Relaxed structures: F-43m AlSb(110) on Fm-3m MgO(100)

2 cells of AlSb(110) on 6 of MgO(100), with [1-10] along [001]; the film is strained by +1.8% and −4.0% in the plane and +0.2% along its normal. The learned potential PET-MAD placed the film on the substrate, for up to three pairs of terminations. DFT then relaxed up to 6 Å on each side of the interface, with the rest of the substrate held and the rest of the film rigid, and the same atoms of each slab alone.

The interface (22 Al, 54 Mg, 54 O and 22 Sb atoms), relaxed in r2SCAN+rVV10:
152
Lattice="2.9591 2.9591 0 -8.8772 8.8772 0 0 0 56" pbc="T T F"
O 1.477 1.479 7.135
O -1.482 4.438 7.135
O 1.477 4.438 7.135
O -4.441 7.397 7.135
O -1.482 7.398 7.135
O -4.441 10.357 7.135
Mg -0.003 2.959 7.151
Mg 2.956 2.959 7.151
Mg -2.962 5.918 7.151
Mg -0.003 5.918 7.151
Mg -5.921 8.877 7.151
Mg -2.962 8.877 7.151
Mg 1.477 1.479 9.239
Mg -1.482 4.439 9.239
Mg 1.477 4.439 9.239
Mg -4.441 7.397 9.239
Mg -1.482 7.397 9.239
Mg -4.441 10.357 9.239
O -0.003 2.958 9.258
O 2.956 2.958 9.258
O -2.962 5.918 9.258
O -0.003 5.918 9.258
O -5.921 8.877 9.258
O -2.962 8.877 9.258
Mg -0.002 2.959 11.334
Mg 2.957 2.959 11.334
Mg -2.961 5.918 11.334
Mg -0.002 5.918 11.334
Mg -5.92 8.877 11.334
Mg -2.961 8.877 11.334
O 1.478 1.479 11.351
O -1.481 4.438 11.351
O 1.478 4.438 11.351
O -4.44 7.397 11.351
O -1.481 7.397 11.351
O -4.44 10.356 11.351
O 0 0 13.434
Mg -1.48 1.48 13.434
Mg 1.48 1.48 13.434
O -2.959 2.959 13.434
O 0 2.959 13.434
Mg -4.439 4.439 13.434
Mg -1.479 4.439 13.434
O -5.918 5.918 13.434
O -2.959 5.918 13.434
Mg -7.398 7.398 13.434
Mg -4.439 7.398 13.434
O -5.918 8.877 13.434
Mg 0 0 15.527
O -1.48 1.48 15.527
O 1.48 1.48 15.527
Mg -2.959 2.959 15.527
Mg 0 2.959 15.527
O -4.439 4.439 15.527
O -1.479 4.439 15.527
Mg -5.918 5.918 15.527
Mg -2.959 5.918 15.527
O -7.398 7.398 15.527
O -4.439 7.398 15.527
Mg -5.918 8.877 15.527
O 0 0 17.619
Mg -1.48 1.48 17.619
Mg 1.48 1.48 17.619
O -2.959 2.959 17.619
O 0 2.959 17.619
Mg -4.439 4.439 17.619
Mg -1.479 4.439 17.619
O -5.918 5.918 17.619
O -2.959 5.918 17.619
Mg -7.398 7.398 17.619
Mg -4.439 7.398 17.619
O -5.918 8.877 17.619
O -1.494 1.494 19.718
O 1.471 1.488 19.715
Mg -2.965 2.965 19.705
Mg 0.009 2.951 19.715
O -4.428 4.429 19.732
O -1.482 4.442 19.704
Mg -5.916 5.916 19.736
Mg -2.968 5.927 19.726
O -7.394 7.395 19.709
O -4.426 7.385 19.724
Mg -8.874 8.874 19.727
Mg -5.916 8.875 19.725
Mg -1.479 4.439 21.712
O -0.011 0.011 21.796
Mg -1.483 1.484 21.825
O -0.041 3.001 21.835
O -5.902 5.902 21.816
Mg -7.4 7.4 21.828
Mg -4.436 7.396 21.842
O -5.916 8.876 21.79
Mg -7.394 10.353 21.83
O -2.969 2.969 21.882
Mg -4.436 4.436 21.888
O -2.912 5.872 21.883
O -1.519 1.519 23.815
O -7.414 7.414 23.883
O -4.443 7.403 23.886
Mg -5.916 8.875 23.896
O -7.385 10.344 23.902
Mg 0.08 2.88 23.979
O -4.402 4.402 23.964
Mg -5.94 5.94 23.975
Mg -3.022 5.981 24.04
Mg -8.87 8.871 23.97
Mg -2.956 2.956 24.067
O -1.487 4.447 24.697
Al -1.132 4.093 26.506
Sb -1.45 1.452 26.757
Sb -6.163 6.169 26.897
Al -5.612 8.577 27.667
Sb -2.354 5.319 28.743
Al -4.981 4.986 28.984
Al -0.744 0.749 29.175
Sb -7.011 9.976 29.302
Al -1.433 4.398 31.149
Sb -6.085 6.091 31.199
Sb -1.789 1.795 31.336
Al -5.759 8.724 31.306
Al -0.631 0.638 33.432
Al -5.07 5.077 33.432
Sb -2.453 5.418 33.432
Sb -6.892 9.856 33.432
Sb -1.714 1.719 35.616
Al -1.371 4.337 35.617
Sb -6.152 6.157 35.616
Al -5.81 8.775 35.617
Al -0.631 0.638 37.8
Al -5.07 5.077 37.8
Sb -2.453 5.418 37.8
Sb -6.892 9.856 37.8
Sb -1.714 1.719 39.984
Al -1.371 4.337 39.984
Sb -6.152 6.157 39.984
Al -5.81 8.775 39.984
Al -0.631 0.638 42.169
Al -5.07 5.077 42.169
Sb -2.453 5.418 42.168
Sb -6.892 9.856 42.168
Al -1.357 4.325 44.328
Al -5.795 8.763 44.328
Sb -1.69 1.701 44.373
Sb -6.129 6.139 44.373
Sb -2.462 5.428 46.489
Sb -6.901 9.867 46.489
Al -0.651 0.66 46.631
Al -5.09 5.098 46.631
Al -1.016 3.978 48.133
Al -5.455 8.417 48.133
Sb -1.571 1.576 48.971
Sb -6.009 6.015 48.971

The strained slab of F-43m AlSb(110) alone (22 Al and 22 Sb atoms), relaxed in r2SCAN+rVV10:
44
Lattice="2.9591 2.9591 0 -8.8772 8.8772 0 0 0 35.84" pbc="T T F"
Sb -1.57 1.575 6.751
Sb -6.005 6.012 6.752
Al -1.014 3.978 7.589
Al -5.452 8.418 7.586
Al -0.65 0.661 9.091
Al -5.087 5.1 9.092
Sb -2.46 5.432 9.232
Sb -6.9 9.871 9.229
Sb -1.69 1.705 11.348
Sb -6.129 6.143 11.348
Al -1.354 4.327 11.393
Al -5.794 8.765 11.391
Al -0.629 0.64 13.551
Al -5.067 5.078 13.551
Sb -2.451 5.419 13.55
Sb -6.889 9.858 13.55
Sb -1.711 1.72 15.734
Al -1.369 4.338 15.735
Sb -6.15 6.159 15.734
Al -5.807 8.777 15.735
Al -0.629 0.64 17.919
Al -5.067 5.078 17.919
Sb -2.451 5.419 17.918
Sb -6.889 9.858 17.918
Sb -1.711 1.72 20.102
Al -1.369 4.338 20.103
Sb -6.15 6.159 20.102
Al -5.807 8.777 20.103
Al -0.629 0.64 22.287
Al -5.067 5.078 22.287
Sb -2.451 5.419 22.286
Sb -6.889 9.858 22.286
Al -1.354 4.326 24.447
Al -5.793 8.765 24.447
Sb -1.688 1.702 24.491
Sb -6.126 6.141 24.491
Sb -2.459 5.43 26.607
Sb -6.898 9.868 26.607
Al -0.649 0.661 26.75
Al -5.087 5.1 26.75
Al -1.014 3.98 28.251
Al -5.452 8.419 28.251
Sb -1.568 1.578 29.089
Sb -6.007 6.016 29.089
